Relaxed structures from a DFT study of a Si vacancy near the interface of SiO2 on the polar faces of 4H-SiC

They can include metastable forms and reference structures, such as a clean host or a free molecule. Learned potentials proposed many of the starting structures, and made any amorphous part.

A periodic cell (C91H8O63Si119), relaxed in r2SCAN:
281
Lattice="11.0972 0 0 -0.4268 11.089 0 -0.8096 0.6209 25.9901" pbc="T T T"
C 4.055 4.631 0.497
C 4.921 1.641 0.644
C 6.018 6.845 0.643
C 3.162 7.635 0.61
C 7.95 1.058 0.731
C 0.958 5.278 0.703
C 9.421 5.854 0.729
C 8.279 9.164 0.667
C 10.85 0.091 0.759
C 1.884 2.375 0.756
C 10.019 3.017 0.769
C 7.024 3.893 0.767
C 0.184 8.303 0.795
C 5.29 9.832 0.781
C 2.316 10.565 0.751
Si 3.622 2.9 1.234
Si 2.775 5.868 1.166
Si 6.578 2.176 1.346
Si 5.76 5.169 1.3
Si 4.903 8.096 1.334
Si 1.902 8.83 1.336
Si 7.017 10.303 1.289
Si 1.455 0.653 1.376
Si 0.601 3.556 1.382
Si 8.716 4.247 1.412
Si 9.941 9.476 1.391
Si 4.027 11.049 1.361
Si 9.63 1.329 1.491
Si -0.186 6.641 1.472
C 2.757 5.845 3.117
C 6.594 2.15 3.231
C 3.621 2.899 3.16
C 5.734 5.111 3.193
C 4.881 8.076 3.214
C 1.909 8.807 3.226
C 7.031 10.316 3.2
C 4.033 11.039 3.239
C 1.47 0.668 3.256
C 9.603 1.38 3.325
C 0.621 3.608 3.254
C 8.742 4.341 3.261
C -0.208 6.571 3.296
C 10.005 9.52 3.265
C 7.899 7.314 3.369
Si 5.312 3.39 3.839
Si 2.346 4.127 3.816
Si 7.448 5.602 3.833
Si 4.462 6.346 3.817
Si 6.611 8.558 3.804
Si 6.17 0.426 3.863
Si 3.185 1.18 3.855
Si 0.21 1.89 3.917
Si 8.299 2.621 3.893
Si 10.449 4.839 3.889
Si 1.512 7.076 3.856
Si 9.581 7.806 3.888
Si 3.614 9.307 3.863
Si 0.62 10.026 3.879
Si 8.725 10.742 3.901
C 5.314 3.38 5.741
C 2.345 4.127 5.729
C 7.446 5.584 5.748
C 4.458 6.343 5.724
C 1.501 7.074 5.748
C 6.591 8.567 5.735
C 6.17 0.419 5.755
C 3.185 1.174 5.758
C 0.202 1.898 5.792
C 8.3 2.627 5.77
C 10.446 4.85 5.767
C 9.603 7.809 5.784
C 3.61 9.305 5.758
C 0.627 10.032 5.774
C 8.727 10.753 5.781
Si 7.87 7.326 6.348
Si 1.484 0.67 6.404
Si 9.581 1.393 6.389
Si 6.586 2.138 6.379
Si 3.615 2.894 6.385
Si 0.642 3.629 6.381
Si 8.729 4.359 6.373
Si 5.734 5.11 6.359
Si 2.77 5.845 6.382
Si -0.209 6.579 6.376
Si 4.89 8.069 6.367
Si 1.912 8.801 6.391
Si 10.017 9.532 6.404
Si 7.016 10.275 6.394
Si 4.038 11.027 6.391
C 5.729 5.114 8.246
C 7.865 7.334 8.235
C 1.481 0.673 8.294
C 9.58 1.394 8.261
C 6.583 2.13 8.262
C 3.615 2.889 8.286
C 0.647 3.63 8.26
C 8.734 4.359 8.252
C 2.762 5.844 8.281
C -0.208 6.582 8.252
C 4.889 8.066 8.266
C 1.909 8.799 8.282
C 10.014 9.539 8.288
C 7.016 10.282 8.289
C 4.036 11.024 8.288
Si 6.995 3.862 8.842
Si 9.163 6.118 8.83
Si 7.876 0.92 8.919
Si 4.884 1.655 8.942
Si 1.912 2.404 8.928
Si 10.041 3.109 8.855
Si 4.036 4.612 8.921
Si 1.056 5.348 8.916
Si 6.168 6.835 8.89
Si 3.192 7.569 8.919
Si 0.2 8.303 8.907
Si 8.298 9.047 8.905
Si 5.311 9.786 8.924
Si 2.333 10.526 8.919
Si -0.662 11.269 8.914
C 10.052 3.099 10.718
C 6.985 3.853 10.694
C 9.162 6.123 10.682
C 7.878 0.926 10.831
C 1.908 2.413 10.835
C 4.038 4.613 10.83
C 1.052 5.346 10.826
C 6.167 6.834 10.79
C 3.193 7.571 10.827
C 0.194 8.299 10.798
C 8.296 9.048 10.803
C 5.31 9.787 10.83
C 2.327 10.528 10.809
C -0.668 11.278 10.806
C 4.88 1.654 10.872
Si 8.733 4.359 11.113
Si 1.472 0.679 11.418
Si 5.772 5.097 11.398
Si -0.258 6.565 11.407
Si 7.882 7.303 11.398
Si 1.896 8.803 11.427
Si 10.013 9.546 11.406
Si 7.021 10.283 11.447
Si 9.587 1.43 11.46
Si 6.606 2.168 11.458
Si 3.601 2.905 11.506
Si 0.604 3.626 11.464
Si 2.765 5.848 11.463
Si 4.902 8.064 11.47
Si 4.022 11.002 11.485
C 8.737 4.343 12.838
C 1.475 0.682 13.275
C 5.814 5.085 13.281
C -0.287 6.538 13.311
C 7.899 7.275 13.297
C 1.876 8.801 13.302
C 10.014 9.563 13.277
C 7.019 10.284 13.338
C 9.582 1.457 13.44
C 6.618 2.181 13.393
C 0.563 3.63 13.419
C 2.781 5.863 13.37
C 4.917 8.059 13.416
C 4.018 10.985 13.408
C 3.581 2.925 13.471
Si 7.635 5.442 13.813
Si 8.354 2.883 13.895
Si 10.194 4.797 13.865
Si 4.552 6.303 13.934
Si 1.419 7.077 13.908
Si 9.594 7.82 13.863
Si 0.616 10.049 13.896
Si 8.727 10.783 13.942
Si 6.167 0.432 13.972
Si 3.162 1.151 13.971
Si 0.223 1.879 14.002
Si 5.346 3.417 13.974
Si 6.66 8.531 13.976
Si 3.554 9.22 14.041
Si 2.244 4.199 14.053
C 8.718 4.411 15.163
H 1.257 7.153 15.355
O 9.534 7.955 15.496
O 0.667 10.218 15.544
O 6.052 0.435 15.589
O 2.955 1.033 15.604
O 5.506 3.628 15.608
O 4.783 6.168 15.567
O 6.983 8.572 15.611
O 8.731 10.529 15.576
O 0.425 1.667 15.665
O 1.987 4.483 15.671
O 3.32 8.948 15.659
Si 8.482 9.018 16.145
Si 1.527 0.553 16.228
H 8.699 4.45 16.249
Si 5.177 4.917 16.533
Si 6.208 0.756 17.149
H 10.388 1.754 17.104
Si 2.39 5.136 17.108
O 2.432 6.752 17.107
Si 3.069 8.249 17.117
O 7.437 1.792 17.317
O 3.871 4.571 17.423
O 4.871 1.473 17.738
O 6.266 5.287 17.665
O 8.745 8.972 17.714
O 1.641 0.426 17.83
O 4.532 8.18 17.789
O 6.062 10.417 17.877
O 10.002 1.536 17.965
O 2.079 9.111 18.069
O 1.488 4.586 18.336
Si 8.591 2.16 18.388
O 8.71 3.783 18.521
Si 5.562 9.073 18.641
O 8.936 6.491 18.702
Si 8.377 7.997 18.945
Si 1.461 10.332 18.937
Si 4.542 2.223 19.141
O 6.765 8.075 19.053
O 2.978 2.603 19.282
Si 5.868 5.047 19.26
O 5.472 3.492 19.422
Si 8.686 5.086 19.485
O 0.041 10.024 19.637
Si 1.869 3.704 19.657
H 4.819 5.945 19.732
O 8.136 1.463 19.779
O 4.826 9.553 19.982
O 7.214 5.239 20.143
O 0.513 3.002 20.206
O 2.48 10.678 20.169
O 4.958 1.162 20.277
O 9.032 8.595 20.284
O 9.786 4.881 20.647
Si 4.034 10.771 20.664
Si 10.074 9.708 20.809
O 2.422 4.648 20.885
Si 8.644 1.176 21.281
Si -0.536 3.611 21.294
O 9.237 11.001 21.307
O 9.499 2.488 21.73
O 1.048 6.706 21.747
O -0.234 9.046 22.064
O 7.327 0.938 22.213
Si 1.644 5.254 22.177
O 4.48 10.683 22.216
O 0.383 4.242 22.502
Si 0.207 7.665 22.742
Si 5.603 11.503 23.065
O 9.961 6.819 23.19
O 2.517 5.506 23.515
O 5.219 1.54 23.867
O 1.15 7.937 24.032
O 8.861 4.426 24.071
O 4.108 3.695 24.212
O 3.95 8.191 24.215
O 9.755 1.992 24.305
O 5.082 5.982 24.28
O 6.733 8.178 24.308
O 2.401 10.129 24.328
O 8.706 10.336 24.313
O 6.138 10.573 24.252
O -0.004 11.212 24.333
O 2.606 1.592 24.364
Si 9.637 5.825 24.396
Si 3.686 5.176 24.599
Si 2.467 8.569 24.746
Si 4.064 2.203 24.752
Si 5.324 7.505 24.817
Si 7.304 9.639 24.85
Si 1.496 11.318 24.899
Si 9.622 11.582 24.884
Si 8.801 3.084 25.035
O 7.434 2.136 25.322
O -0.084 5.707 25.277
O 8.584 6.649 25.41
H 0.995 3.007 25.651
H 6.254 4.502 25.663
H -0.651 8.864 25.691
H 4.469 10.459 25.679

A periodic cell (C91H8O63Si119), relaxed in r2SCAN:
281
Lattice="11.0972 0 0 -0.4268 11.089 0 -0.8096 0.6209 25.9901" pbc="T T T"
O 9.674 5.676 0.314
C 4.163 4.648 0.511
C 4.979 1.645 0.647
C 3.221 7.623 0.647
C 7.996 1.032 0.741
C 7.13 3.928 0.733
C 1.116 5.238 0.744
C 2.343 10.538 0.744
C 10.866 0.053 0.764
C 1.952 2.347 0.754
C 10.104 2.983 0.788
C 6.335 6.952 0.816
C 0.183 8.236 0.75
C 8.217 8.874 0.81
C 5.326 9.826 0.783
Si 3.687 2.902 1.24
Si 2.857 5.848 1.183
Si 6.651 2.191 1.338
Si 8.844 4.25 1.303
Si 5.849 5.185 1.306
Si -0.122 6.518 1.322
Si 1.919 8.793 1.329
Si 7.052 10.293 1.292
Si 1.487 0.628 1.376
Si 0.691 3.53 1.402
Si 4.944 8.099 1.36
Si 9.957 9.424 1.377
Si 4.063 11.043 1.36
Si 9.672 1.312 1.501
C 7.566 7.637 1.538
C 2.787 5.841 3.122
C 7.831 7.386 3.062
C 6.621 2.168 3.216
C 3.652 2.903 3.16
C 8.783 4.39 3.157
C 5.765 5.12 3.186
C -0.234 6.553 3.166
C 4.885 8.088 3.229
C 1.913 8.804 3.21
C 10.015 9.512 3.245
C 7.045 10.331 3.197
C 4.051 11.044 3.235
C 1.49 0.66 3.251
C 9.628 1.383 3.325
C 0.657 3.597 3.262
Si 3.205 1.182 3.85
Si 8.326 2.649 3.841
Si 5.343 3.402 3.831
Si 2.376 4.127 3.818
Si 10.472 4.845 3.847
Si 7.483 5.654 3.771
Si 4.48 6.356 3.818
Si 1.503 7.069 3.795
Si 9.547 7.784 3.802
Si 6.602 8.586 3.809
Si 6.19 0.442 3.852
Si 0.235 1.886 3.915
Si 3.617 9.311 3.857
Si 0.627 10.017 3.865
Si 8.736 10.746 3.891
C 6.181 0.432 5.744
C 8.317 2.653 5.731
C 5.331 3.393 5.73
C 2.362 4.13 5.724
C 10.459 4.857 5.727
C 7.466 5.622 5.685
C 4.469 6.353 5.719
C 1.492 7.074 5.703
C 9.581 7.805 5.708
C 6.594 8.583 5.728
C 3.612 9.313 5.75
C 3.197 1.181 5.751
C 0.217 1.9 5.784
C 0.63 10.033 5.758
C 8.735 10.762 5.768
Si 8.741 4.382 6.336
Si 5.753 5.127 6.332
Si -0.216 6.587 6.334
Si 7.87 7.344 6.334
Si 1.495 0.671 6.393
Si 9.591 1.405 6.367
Si 6.604 2.152 6.359
Si 3.631 2.9 6.376
Si 0.655 3.635 6.361
Si 2.773 5.853 6.36
Si 4.897 8.08 6.361
Si 1.913 8.8 6.368
Si 10.016 9.53 6.37
Si 7.023 10.286 6.386
Si 4.049 11.034 6.381
C 9.585 1.402 8.242
C 6.596 2.138 8.245
C 0.653 3.638 8.242
C 8.741 4.37 8.221
C 5.743 5.123 8.223
C -0.206 6.591 8.219
C 7.872 7.342 8.218
C 1.489 0.676 8.282
C 3.626 2.894 8.275
C 2.767 5.853 8.262
C 4.894 8.074 8.259
C 1.914 8.801 8.264
C 10.018 9.538 8.262
C 7.023 10.291 8.28
C 4.045 11.029 8.279
Si 10.047 3.117 8.835
Si 7.005 3.87 8.823
Si 9.17 6.124 8.809
Si 7.884 0.927 8.907
Si 4.895 1.661 8.93
Si 1.919 2.409 8.913
Si 4.046 4.62 8.902
Si 1.06 5.357 8.893
Si 6.175 6.842 8.876
Si 3.197 7.574 8.907
Si 0.205 8.307 8.886
Si 8.304 9.054 8.891
Si 5.318 9.793 8.917
Si 2.341 10.528 8.907
Si -0.657 11.272 8.893
C 10.057 3.103 10.7
C 6.993 3.857 10.678
C 9.169 6.127 10.663
C 7.885 0.93 10.821
C 1.914 2.416 10.823
C 4.046 4.617 10.815
C 1.058 5.35 10.808
C 6.173 6.837 10.778
C 3.199 7.574 10.817
C 0.2 8.302 10.781
C 8.302 9.053 10.791
C 5.316 9.792 10.825
C 2.334 10.53 10.799
C -0.662 11.28 10.79
C 4.888 1.658 10.862
Si 8.739 4.363 11.099
Si 1.478 0.681 11.407
Si 9.594 1.433 11.447
Si 6.613 2.172 11.447
Si 0.609 3.629 11.45
Si 5.778 5.1 11.386
Si 2.77 5.85 11.449
Si -0.251 6.568 11.39
Si 7.888 7.306 11.384
Si 1.902 8.805 11.416
Si 10.019 9.549 11.393
Si 7.026 10.287 11.442
Si 3.608 2.908 11.496
Si 4.908 8.066 11.462
Si 4.027 11.005 11.48
C 8.744 4.345 12.825
C 1.479 0.681 13.269
C 5.819 5.085 13.271
C -0.28 6.539 13.295
C 7.905 7.277 13.284
C 1.882 8.801 13.294
C 10.02 9.564 13.265
C 7.023 10.287 13.337
C 9.588 1.457 13.432
C 6.624 2.183 13.383
C 0.569 3.629 13.41
C 2.787 5.862 13.36
C 4.923 8.059 13.411
C 4.022 10.986 13.408
C 3.586 2.924 13.466
Si 7.641 5.444 13.8
Si 9.601 7.819 13.848
Si 8.36 2.885 13.883
Si 10.2 4.798 13.852
Si 4.557 6.301 13.928
Si 1.425 7.076 13.897
Si 0.62 10.048 13.889
Si 8.733 10.781 13.938
Si 6.17 0.438 13.973
Si 3.163 1.15 13.974
Si 0.228 1.877 14
Si 5.352 3.417 13.965
Si 2.25 4.199 14.046
Si 6.667 8.531 13.97
Si 3.559 9.219 14.039
C 8.724 4.412 15.151
H 1.264 7.147 15.344
O 9.546 7.948 15.481
O 0.669 10.209 15.539
O 6.044 0.468 15.592
O 2.948 1.026 15.61
O 5.513 3.624 15.601
O 4.789 6.161 15.561
O 6.996 8.565 15.606
O 8.741 10.52 15.573
O 0.422 1.656 15.666
O 1.991 4.48 15.666
O 3.326 8.943 15.66
Si 8.496 9.006 16.14
Si 1.521 0.54 16.238
H 8.704 4.452 16.238
Si 5.182 4.91 16.529
H 10.361 1.732 17.114
Si 2.395 5.127 17.106
O 2.444 6.743 17.103
Si 3.075 8.242 17.119
Si 6.191 0.761 17.161
O 7.409 1.805 17.354
O 3.876 4.558 17.418
O 6.271 5.279 17.663
O 8.773 8.939 17.709
O 4.848 1.448 17.782
O 4.535 8.181 17.8
O 1.192 11.482 17.846
O 6.071 10.409 17.855
O 9.977 1.5 17.971
O 2.078 9.092 18.076
O 1.491 4.585 18.338
Si 8.577 2.134 18.422
O 8.72 3.752 18.586
Si 5.582 9.071 18.635
O 8.956 6.462 18.734
Si 8.396 7.974 18.948
O 6.783 8.066 19.037
Si 1.471 10.306 18.962
Si 4.537 2.224 19.18
Si 5.873 5.041 19.258
O 2.982 2.643 19.351
O 5.491 3.483 19.422
Si 8.692 5.067 19.535
Si 1.844 3.733 19.686
H 4.812 5.931 19.723
O 0.091 9.968 19.733
O 8.13 1.402 19.8
O 4.874 9.569 19.986
O 0.491 3.003 20.208
O 7.207 5.243 20.157
O 2.517 10.665 20.168
O 4.957 1.176 20.331
O 9.042 8.568 20.293
O 9.766 4.857 20.724
Si 4.064 10.766 20.683
O 2.322 4.723 20.913
Si 10.083 9.654 20.874
Si 8.644 1.121 21.301
Si -0.548 3.567 21.332
O 9.254 10.963 21.34
O 9.477 2.446 21.744
O 0.785 6.603 21.968
O -0.326 8.985 22.187
O 4.503 10.639 22.238
O 7.346 0.863 22.253
Si 1.566 5.212 22.274
O 0.38 4.111 22.572
Si 0.091 7.653 22.977
Si 5.632 11.424 23.112
O 2.553 5.483 23.533
O 9.826 7.01 23.699
O 5.267 1.473 23.919
O 1.205 7.928 24.117
O 4.179 3.684 24.211
O 8.792 4.528 24.244
O 9.797 2.019 24.31
O 2.443 10.111 24.331
O 6.168 10.46 24.285
O 0.024 11.217 24.33
O 2.653 1.58 24.368
O 5.13 5.992 24.353
O 6.876 8.074 24.379
O 4.053 8.191 24.365
O 8.705 10.354 24.42
Si 3.734 5.162 24.614
Si 4.113 2.19 24.762
Si 9.628 5.826 24.779
Si 2.533 8.566 24.806
Si 5.439 7.489 24.924
Si 7.352 9.566 24.927
Si 1.533 11.306 24.894
Si 9.657 11.605 24.901
Si 8.833 3.084 25.069
O 7.48 2.127 25.326
O 0.056 5.546 25.304
H 6.284 4.51 25.63
H -0.621 8.898 25.646
H 1.048 2.994 25.651
H 4.486 10.46 25.683

A periodic cell (C91H8O63Si119, charge +1, net moment 1 μB), relaxed in r2SCAN:
281
Lattice="11.0972 0 0 -0.4268 11.089 0 -0.8096 0.6209 25.9901" pbc="T T T"
C 4.05 4.623 0.494
C 4.926 1.637 0.645
C 5.982 6.818 0.649
C 3.164 7.629 0.607
C 7.955 1.05 0.728
C 0.948 5.261 0.679
C 9.466 5.83 0.691
C 8.304 9.189 0.665
C 2.323 10.563 0.749
C 10.857 0.093 0.754
C 1.887 2.37 0.75
C 10.022 3.006 0.756
C 7.029 3.89 0.758
C 0.195 8.308 0.787
C 5.299 9.824 0.78
Si 3.622 2.891 1.236
Si 2.771 5.866 1.17
Si 6.583 2.171 1.346
Si 5.741 5.123 1.311
Si 4.873 8.106 1.346
Si 1.91 8.833 1.338
Si 7.012 10.33 1.294
Si 1.462 0.652 1.377
Si 0.6 3.545 1.379
Si 8.727 4.23 1.397
Si 9.979 9.489 1.399
Si 4.031 11.049 1.364
Si 9.632 1.328 1.489
Si -0.174 6.653 1.464
C 2.751 5.845 3.113
C 6.592 2.152 3.229
C 3.617 2.898 3.158
C 0.617 3.609 3.246
C 8.74 4.346 3.245
C 5.725 5.104 3.193
C 4.871 8.079 3.217
C 1.906 8.808 3.224
C 7.028 10.321 3.198
C 4.032 11.04 3.24
C 1.468 0.669 3.253
C 9.601 1.382 3.32
C -0.213 6.574 3.284
C 10.007 9.525 3.264
C 7.877 7.326 3.394
Si 5.305 3.383 3.847
Si 2.341 4.125 3.819
Si 7.433 5.577 3.836
Si 4.452 6.345 3.824
Si 6.578 8.587 3.827
Si 6.164 0.434 3.87
Si 3.182 1.18 3.86
Si 0.209 1.891 3.919
Si 8.296 2.621 3.893
Si 10.447 4.839 3.887
Si 1.51 7.079 3.859
Si 9.598 7.817 3.894
Si 3.604 9.314 3.872
Si 0.624 10.032 3.886
Si 8.723 10.749 3.906
C 5.31 3.381 5.741
C 2.341 4.128 5.726
C 7.443 5.593 5.738
C 4.452 6.345 5.723
C 1.495 7.076 5.745
C 6.586 8.57 5.737
C 6.167 0.422 5.755
C 3.182 1.176 5.758
C 0.199 1.9 5.789
C 8.296 2.632 5.765
C 10.442 4.852 5.759
C 9.591 7.811 5.777
C 3.605 9.308 5.76
C 0.623 10.034 5.774
C 8.723 10.757 5.779
Si 1.481 0.673 6.409
Si 9.578 1.398 6.393
Si 6.583 2.141 6.385
Si 3.61 2.895 6.391
Si 0.639 3.631 6.384
Si 8.728 4.361 6.375
Si 5.727 5.112 6.363
Si 2.763 5.845 6.386
Si -0.213 6.579 6.378
Si 7.863 7.33 6.362
Si 4.881 8.07 6.376
Si 1.907 8.803 6.398
Si 10.012 9.538 6.408
Si 7.013 10.283 6.402
Si 4.034 11.03 6.398
C 8.73 4.363 8.246
C 5.726 5.117 8.242
C -0.214 6.586 8.248
C 7.86 7.337 8.236
C 1.477 0.676 8.293
C 9.575 1.397 8.259
C 6.58 2.133 8.262
C 3.611 2.892 8.285
C 0.642 3.634 8.257
C 2.758 5.846 8.279
C 4.885 8.069 8.267
C 1.905 8.802 8.282
C 10.01 9.54 8.285
C 7.012 10.285 8.289
C 4.032 11.026 8.289
Si 6.991 3.864 8.845
Si 9.16 6.12 8.834
Si 7.872 0.924 8.924
Si 4.88 1.658 8.947
Si 1.908 2.407 8.932
Si 10.037 3.112 8.858
Si 4.032 4.614 8.924
Si 1.052 5.351 8.919
Si 6.163 6.837 8.895
Si 3.187 7.571 8.924
Si 0.196 8.306 8.911
Si 8.294 9.05 8.911
Si 5.306 9.789 8.929
Si 2.329 10.529 8.924
Si -0.666 11.272 8.917
C 10.047 3.102 10.716
C 6.982 3.856 10.693
C 9.159 6.126 10.681
C 7.875 0.929 10.831
C 1.904 2.416 10.834
C 4.035 4.616 10.828
C 1.048 5.349 10.825
C 6.163 6.836 10.79
C 3.189 7.574 10.827
C 0.19 8.301 10.797
C 8.292 9.051 10.802
C 5.306 9.79 10.83
C 2.323 10.53 10.808
C -0.672 11.281 10.805
C 4.877 1.657 10.872
Si 8.729 4.361 11.116
Si 1.468 0.682 11.42
Si 5.768 5.099 11.402
Si -0.261 6.567 11.41
Si 7.878 7.305 11.401
Si 1.893 8.806 11.43
Si 10.009 9.549 11.409
Si 9.583 1.433 11.464
Si 6.602 2.171 11.462
Si 3.597 2.908 11.509
Si 0.6 3.628 11.467
Si 2.761 5.85 11.466
Si 4.898 8.066 11.475
Si 7.017 10.285 11.451
Si 4.018 11.004 11.488
C 8.734 4.346 12.839
C 1.472 0.684 13.274
C 5.81 5.087 13.281
C -0.29 6.541 13.311
C 7.896 7.278 13.297
C 1.873 8.803 13.302
C 10.011 9.565 13.277
C 7.016 10.286 13.338
C 9.579 1.459 13.439
C 6.614 2.183 13.393
C 0.56 3.633 13.418
C 2.778 5.865 13.37
C 4.914 8.061 13.416
C 4.014 10.987 13.407
C 3.578 2.928 13.469
Si 7.631 5.445 13.815
Si 8.35 2.886 13.897
Si 10.19 4.8 13.867
Si 4.548 6.305 13.937
Si 1.415 7.08 13.91
Si 9.591 7.823 13.865
Si 0.613 10.052 13.898
Si 8.724 10.785 13.943
Si 6.163 0.433 13.973
Si 3.159 1.154 13.971
Si 0.22 1.881 14.003
Si 5.342 3.419 13.975
Si 6.656 8.534 13.978
Si 3.551 9.222 14.043
Si 2.241 4.201 14.054
C 8.713 4.414 15.164
H 1.254 7.156 15.356
O 9.532 7.958 15.497
O 0.666 10.221 15.544
O 6.049 0.436 15.589
O 2.953 1.037 15.603
O 5.502 3.629 15.608
O 4.78 6.168 15.568
O 6.981 8.575 15.612
O 8.728 10.532 15.577
O 0.422 1.67 15.664
O 1.983 4.484 15.671
O 3.318 8.947 15.659
Si 8.479 9.021 16.146
Si 1.525 0.557 16.228
H 8.693 4.455 16.25
Si 5.173 4.918 16.535
Si 6.208 0.754 17.149
H 10.39 1.751 17.106
Si 2.386 5.136 17.108
O 2.426 6.752 17.108
Si 3.065 8.248 17.118
O 7.435 1.79 17.317
O 3.866 4.571 17.424
O 4.871 1.469 17.742
O 6.262 5.286 17.667
O 8.742 8.975 17.716
O 1.64 0.431 17.829
O 4.528 8.178 17.79
O 6.061 10.414 17.876
O 10.003 1.536 17.967
O 2.075 9.112 18.067
O 1.484 4.583 18.337
Si 8.59 2.159 18.385
O 8.709 3.781 18.524
Si 5.56 9.07 18.639
O 8.934 6.493 18.703
Si 8.373 7.998 18.945
Si 1.459 10.335 18.931
Si 4.541 2.222 19.142
O 6.763 8.074 19.057
O 2.973 2.592 19.28
Si 5.863 5.048 19.261
O 5.465 3.493 19.428
Si 8.68 5.087 19.482
O 0.037 10.031 19.632
Si 1.867 3.695 19.65
H 4.815 5.946 19.735
O 8.138 1.461 19.78
O 4.826 9.552 19.983
O 7.21 5.239 20.145
O 0.511 3.001 20.21
O 2.475 10.677 20.168
O 4.956 1.164 20.284
O 9.03 8.595 20.286
O 9.779 4.884 20.648
Si 4.03 10.769 20.656
Si 10.072 9.712 20.801
O 2.426 4.633 20.885
Si 8.647 1.176 21.277
Si -0.542 3.613 21.288
O 9.238 11 21.319
O 9.497 2.489 21.735
O 1.079 6.712 21.736
O -0.227 9.049 22.057
O 7.332 0.935 22.22
Si 1.648 5.248 22.164
O 4.474 10.678 22.214
O 0.372 4.257 22.502
Si 0.226 7.669 22.718
Si 5.603 11.492 23.051
O 9.986 6.807 23.162
O 2.515 5.493 23.514
O 5.229 1.513 23.89
O 1.155 7.935 24.025
O 8.873 4.405 24.051
O 4.129 3.685 24.214
O 3.96 8.187 24.226
O 6.141 10.538 24.232
O 9.767 1.982 24.3
Si 9.678 5.788 24.344
O 5.081 5.972 24.284
O 2.418 10.127 24.333
O 8.715 10.329 24.323
O 0.008 11.195 24.332
O 2.608 1.593 24.365
O 6.759 8.146 24.364
Si 3.681 5.159 24.589
Si 2.467 8.567 24.739
Si 4.072 2.192 24.751
Si 5.324 7.491 24.804
Si 7.315 9.633 24.833
Si 1.507 11.316 24.895
Si 9.638 11.578 24.877
Si 8.805 3.069 25.021
O 7.439 2.122 25.316
O -0.061 5.693 25.261
O 8.646 6.623 25.388
H 1.001 2.999 25.644
H 6.246 4.494 25.654
H -0.64 8.874 25.683
H 4.472 10.454 25.677
